Relaxed structures: Pbcn Mo2C(101) on P42/nmc ZrO2(101)

1 cell of Mo2C(101) on 2 of ZrO2(101), with [010] along [10-1]; the film is strained by +4.6% and +2.3% in the plane and −2.6% along its normal. The learned potential PET-MAD placed the film on the substrate, for up to three pairs of terminations. DFT then relaxed up to 6 Å on each side of the interface, with the rest of the substrate held and the rest of the film rigid, and the same atoms of each slab alone.

The strained slab of Pbcn Mo2C(101) alone (14 C and 28 Mo atoms), relaxed in r2SCAN+rVV10:
42
Lattice="0 6.3232 0 -7.1917 0 0 0 0 24" pbc="T T F"
C -0.227 4.315 6.629
Mo -1.512 5.947 6.765
C -3.848 2.856 6.938
Mo -1.794 2.922 6.966
Mo -5.874 3.023 7.269
Mo -6.126 5.858 7.412
Mo -3.773 4.574 8.245
Mo -3.779 1.314 8.311
C -5.874 1.344 8.541
C -2.245 6.082 8.585
Mo -0.802 1.393 8.802
Mo -0.799 4.433 8.863
Mo -5.727 2.896 10.012
Mo -5.693 6.04 9.98
C -0.635 2.868 10.338
C -4.232 4.49 10.252
Mo -2.755 2.899 10.58
Mo -2.758 6.027 10.586
Mo -0.519 1.314 11.737
Mo -0.485 4.492 11.704
C -2.631 1.334 11.998
C -6.22 6.068 12.001
Mo -4.741 1.333 12.255
Mo -4.777 4.493 12.295
Mo -2.478 2.878 13.432
Mo -2.445 6.062 13.406
C -4.608 2.882 13.657
C -1.039 4.475 13.72
Mo -6.708 2.93 13.964
Mo -6.784 6.055 13.994
Mo -4.447 4.448 15.106
Mo -4.457 1.411 15.197
C -6.58 1.344 15.433
C -2.999 6.1 15.402
Mo -1.484 1.325 15.636
Mo -1.471 4.572 15.74
Mo -6.289 5.889 16.578
Mo -6.536 3.035 16.691
C -1.407 2.881 17.013
Mo -3.458 2.933 17.061
Mo -3.71 5.949 17.227
C -5.017 4.351 17.341

The interface (14 C, 28 Mo, 56 O and 28 Zr atoms), relaxed in r2SCAN+rVV10:
126
Lattice="0 6.3232 0 -7.1917 0 0 0 0 46.08" pbc="T T F"
O -5.413 5.756 7.055
O -1.818 5.756 7.055
O -7.19 2.259 7.27
O -3.594 2.259 7.27
Zr -5.399 1.315 7.884
Zr -1.803 1.315 7.884
Zr -7.173 4.576 8.001
Zr -3.577 4.576 8.001
O -5.387 3.701 8.573
O -1.791 3.701 8.573
O -3.604 0.112 8.832
O -0.009 0.112 8.832
O -5.399 1.537 9.969
O -1.803 1.537 9.969
O -7.187 4.298 10.236
O -3.591 4.298 10.236
Zr -5.392 3.415 10.829
Zr -1.796 3.415 10.829
Zr -7.19 0.289 10.883
Zr -3.594 0.289 10.883
O -5.393 5.743 11.455
O -1.797 5.743 11.455
O -3.597 2.171 11.735
O -0.001 2.171 11.735
O -5.394 3.611 12.918
O -1.798 3.611 12.918
O -3.596 0.022 13.213
O 0 0.022 13.213
Zr -3.596 2.328 13.805
Zr 0 2.328 13.805
Zr -5.394 5.489 13.805
Zr -1.798 5.489 13.805
O -5.394 1.471 14.397
O -1.798 1.471 14.397
O -3.596 4.206 14.692
O 0 4.206 14.692
O -5.394 5.655 15.876
O -1.798 5.655 15.876
O -3.596 2.067 16.171
O 0 2.067 16.171
Zr -5.394 1.211 16.763
Zr -1.798 1.211 16.763
Zr -3.596 4.372 16.763
Zr 0 4.372 16.763
O -5.394 3.516 17.355
O -1.798 3.516 17.355
O -3.596 6.251 17.65
O 0 6.251 17.65
O -5.394 1.377 18.834
O -1.798 1.377 18.834
O -3.596 4.112 19.129
O 0 4.112 19.129
Zr -3.596 0.094 19.721
Zr 0 0.094 19.721
Zr -5.394 3.256 19.721
Zr -1.798 3.256 19.721
O -5.394 5.561 20.313
O -1.798 5.561 20.313
O -3.596 1.973 20.608
O 0 1.973 20.608
O -5.431 3.407 21.796
O -1.722 3.454 21.777
O -7.168 6.127 22.09
O -3.634 6.167 22.1
Zr -5.402 5.264 22.635
Zr -3.604 2.075 22.68
Zr -0.077 2.172 22.669
Zr -1.781 5.333 22.742
O -1.806 1.204 23.12
O -5.468 1.406 23.38
O -3.493 3.99 23.471
O -0.071 3.999 23.69
O -5.205 5.553 24.612
O -1.784 5.468 24.942
O -3.566 1.813 24.998
O -0.167 1.782 25.214
Zr -5.445 1.054 25.537
Zr -3.608 4.209 25.485
Zr -0.207 4.074 25.787
Zr -1.946 1.041 26.019
O -5.445 3.35 25.959
O -2.006 3.175 26.395
O -3.824 6.07 26.595
O -6.688 5.891 26.732
Mo -5.159 4.772 27.736
Mo -2.782 2.993 28.532
Mo -2.88 6.033 28.494
C -1.382 4.574 28.61
C -4.923 2.967 28.671
Mo -7.165 6.091 28.913
Mo -7.036 3.105 29.158
Mo -4.752 1.494 30.085
Mo -4.682 4.525 30.208
C -6.889 1.33 30.322
C -3.274 6.175 30.462
Mo -1.824 1.434 30.628
Mo -1.828 4.554 30.712
Mo -6.78 2.924 31.82
Mo -6.762 6.122 31.809
C -1.698 2.926 32.144
C -5.327 4.546 32.169
Mo -3.821 2.956 32.402
Mo -3.846 6.11 32.429
Mo -1.538 4.549 33.543
Mo -1.572 1.371 33.576
C -3.684 1.391 33.837
C -0.081 6.124 33.84
Mo -5.794 1.389 34.093
Mo -5.83 4.549 34.134
Mo -3.502 6.104 35.204
Mo -3.559 2.89 35.317
C -5.676 2.957 35.538
C -2.098 4.499 35.537
Mo -0.572 2.969 35.808
Mo -0.647 6.106 35.819
Mo -5.481 1.349 36.985
Mo -5.423 4.646 36.974
C -0.422 1.331 37.266
C -4.006 6.156 37.319
Mo -2.557 1.309 37.423
Mo -2.504 4.657 37.526
Mo -0.172 5.844 38.403
Mo -0.481 2.976 38.493
Mo -4.577 3.018 38.744
C -2.523 2.905 38.792
C -6.127 4.337 39.022

The strained slab of Pbcn Mo2C(101) alone (14 C and 28 Mo atoms), relaxed in r2SCAN+rVV10:
42
Lattice="0 6.3232 0 -7.1917 0 0 0 0 25.6" pbc="T T F"
Mo -5.013 4.885 7.125
C -1.318 4.448 7.86
Mo -2.8 5.9 7.948
C -4.936 3.005 7.959
Mo -2.8 3.007 8.166
Mo -7.003 3.113 8.528
Mo -7.072 5.864 8.561
Mo -4.783 1.42 9.406
Mo -4.763 4.583 9.574
C -6.877 1.355 9.748
C -3.266 6.154 9.857
Mo -1.811 1.446 10.002
Mo -1.833 4.514 10.133
Mo -6.713 6.125 11.215
Mo -6.758 2.916 11.251
C -1.673 2.906 11.553
C -5.296 4.529 11.583
Mo -3.788 2.954 11.824
Mo -3.831 6.093 11.837
Mo -1.553 1.362 12.99
Mo -1.52 4.54 12.956
C -3.665 1.382 13.251
C -0.063 6.115 13.253
Mo -5.775 1.381 13.507
Mo -5.812 4.541 13.548
Mo -3.483 6.095 14.617
Mo -3.54 2.882 14.731
C -5.657 2.949 14.951
C -2.08 4.491 14.951
Mo -0.554 2.961 15.222
Mo -0.628 6.097 15.233
Mo -5.462 1.341 16.399
Mo -5.404 4.637 16.388
C -0.403 1.322 16.68
C -3.987 6.148 16.733
Mo -2.539 1.3 16.837
Mo -2.486 4.649 16.94
Mo -0.154 5.835 17.817
Mo -0.463 2.968 17.906
C -2.504 2.897 18.206
Mo -4.558 3.01 18.158
C -6.109 4.329 18.436

The interface (14 C, 28 Mo, 56 O and 28 Zr atoms), relaxed in r2SCAN+rVV10:
126
Lattice="0 6.3232 0 -7.1917 0 0 0 0 46.08" pbc="T T F"
O -5.413 5.756 7.003
O -1.818 5.756 7.003
O -7.19 2.259 7.219
O -3.594 2.259 7.219
Zr -5.399 1.315 7.833
Zr -1.803 1.315 7.833
Zr -7.173 4.576 7.949
Zr -3.577 4.576 7.949
O -5.387 3.701 8.521
O -1.791 3.701 8.521
O -3.604 0.112 8.78
O -0.009 0.112 8.78
O -5.399 1.537 9.917
O -1.803 1.537 9.917
O -7.187 4.298 10.185
O -3.591 4.298 10.185
Zr -7.19 0.289 10.832
Zr -3.594 0.289 10.832
Zr -5.392 3.415 10.777
Zr -1.796 3.415 10.777
O -5.393 5.743 11.404
O -1.797 5.743 11.404
O -3.597 2.171 11.683
O -0.001 2.171 11.683
O -5.394 3.611 12.867
O -1.798 3.611 12.867
O -3.596 0.022 13.162
O 0 0.022 13.162
Zr -3.596 2.328 13.754
Zr 0 2.328 13.754
Zr -5.394 5.489 13.754
Zr -1.798 5.489 13.754
O -5.394 1.471 14.346
O -1.798 1.471 14.346
O -3.596 4.206 14.641
O 0 4.206 14.641
O -5.394 5.655 15.825
O -1.798 5.655 15.825
O -3.596 2.067 16.12
O 0 2.067 16.12
Zr -5.394 1.211 16.712
Zr -1.798 1.211 16.712
Zr -3.596 4.372 16.712
Zr 0 4.372 16.712
O -5.394 3.516 17.304
O -1.798 3.516 17.304
O -3.596 6.251 17.598
O 0 6.251 17.598
O -5.394 1.377 18.782
O -1.798 1.377 18.782
O -3.596 4.112 19.077
O 0 4.112 19.077
Zr -3.596 0.094 19.669
Zr 0 0.094 19.669
Zr -5.394 3.256 19.669
Zr -1.798 3.256 19.669
O -5.394 5.561 20.261
O -1.798 5.561 20.261
O -3.596 1.973 20.556
O 0 1.973 20.556
O -5.399 3.422 21.741
O -1.831 3.439 21.76
O -7.172 6.098 22.021
O -3.604 6.168 22.038
Zr -7.144 2.144 22.625
Zr -3.558 2.204 22.625
Zr -1.805 5.332 22.594
Zr -5.385 5.287 22.687
O -5.396 1.248 23.234
O -1.715 1.278 23.153
O -7.153 3.968 23.596
O -3.716 4.072 23.55
O -1.845 5.456 24.636
O -3.511 1.783 24.707
O -5.513 5.508 24.884
O -7.109 1.79 25.098
Zr -1.751 1.033 25.525
Zr -5.183 1.124 25.493
Zr -0.02 4.122 25.689
Zr -3.552 4.465 25.653
O -5.229 3.24 26.036
O -1.898 3.208 26
O -3.518 0.05 26.445
O -0.623 5.788 26.768
C -7.189 3 27.992
C -3.451 4.384 28.031
Mo -5.175 3.14 28.126
Mo -2.007 2.893 28.171
Mo -2.191 6.058 28.254
Mo -0.004 4.779 29.284
Mo -7.105 1.447 29.408
C -5.686 6.214 29.539
C -2.081 1.42 29.551
Mo -4.223 1.415 29.794
Mo -4.204 4.776 29.878
Mo -1.914 2.976 31.045
Mo -1.899 6.202 30.994
C -4.022 2.999 31.262
C -0.455 4.586 31.262
Mo -6.137 2.992 31.51
Mo -6.203 6.158 31.618
Mo -3.912 1.465 32.729
Mo -3.863 4.611 32.682
C -6.02 1.469 32.995
C -2.417 6.202 32.998
Mo -0.938 1.468 33.252
Mo -0.975 4.628 33.292
Mo -5.884 3.037 34.415
Mo -5.83 6.2 34.403
C -0.822 3.014 34.681
C -4.388 4.611 34.653
Mo -2.933 3.016 34.987
Mo -2.983 6.209 35.011
Mo -0.667 4.619 36.084
Mo -0.684 1.566 36.227
C -6.419 6.274 36.372
C -2.812 1.443 36.511
Mo -4.944 4.635 36.629
Mo -4.926 1.545 36.759
Mo -2.689 3.179 37.705
Mo -2.616 5.998 37.715
Mo -6.874 3.116 38.099
C -4.736 3.034 38.252
C -1.174 4.577 38.289
Mo -6.857 5.985 38.283
Mo -4.647 4.88 39.082

The strained slab of Pbcn Mo2C(101) alone (14 C and 28 Mo atoms), relaxed in r2SCAN+rVV10:
42
Lattice="0 6.3232 0 -7.1917 0 0 0 0 25.6" pbc="T T F"
C -3.488 4.385 7.128
C -7.155 2.957 7.375
Mo -5.085 3.085 7.453
Mo -1.995 3.034 7.69
Mo -2.293 5.917 7.766
Mo -7.125 1.398 8.75
Mo -7.174 4.711 8.657
C -2.077 1.408 8.896
C -5.672 6.203 8.884
Mo -4.241 4.679 9.14
Mo -4.206 1.4 9.166
Mo -1.843 6.197 10.347
Mo -1.902 2.968 10.392
C -4.013 3.003 10.635
C -0.417 4.579 10.633
Mo -6.105 3.004 10.921
Mo -6.141 6.12 10.981
Mo -3.863 4.624 12.035
Mo -3.884 1.446 12.097
C -5.994 1.459 12.355
C -2.391 6.192 12.358
Mo -0.912 1.458 12.611
Mo -0.948 4.618 12.652
Mo -5.857 3.027 13.774
Mo -5.803 6.19 13.763
C -0.795 3.004 14.041
C -4.362 4.601 14.013
Mo -2.907 3.006 14.347
Mo -2.956 6.199 14.371
Mo -0.641 4.609 15.444
Mo -0.657 1.556 15.586
C -6.392 6.264 15.732
C -2.786 1.433 15.87
Mo -4.918 4.625 15.989
Mo -4.899 1.535 16.119
Mo -2.662 3.169 17.065
Mo -2.59 5.989 17.075
Mo -6.847 3.106 17.459
C -4.709 3.024 17.612
C -1.148 4.567 17.649
Mo -6.83 5.975 17.643
Mo -4.62 4.87 18.442
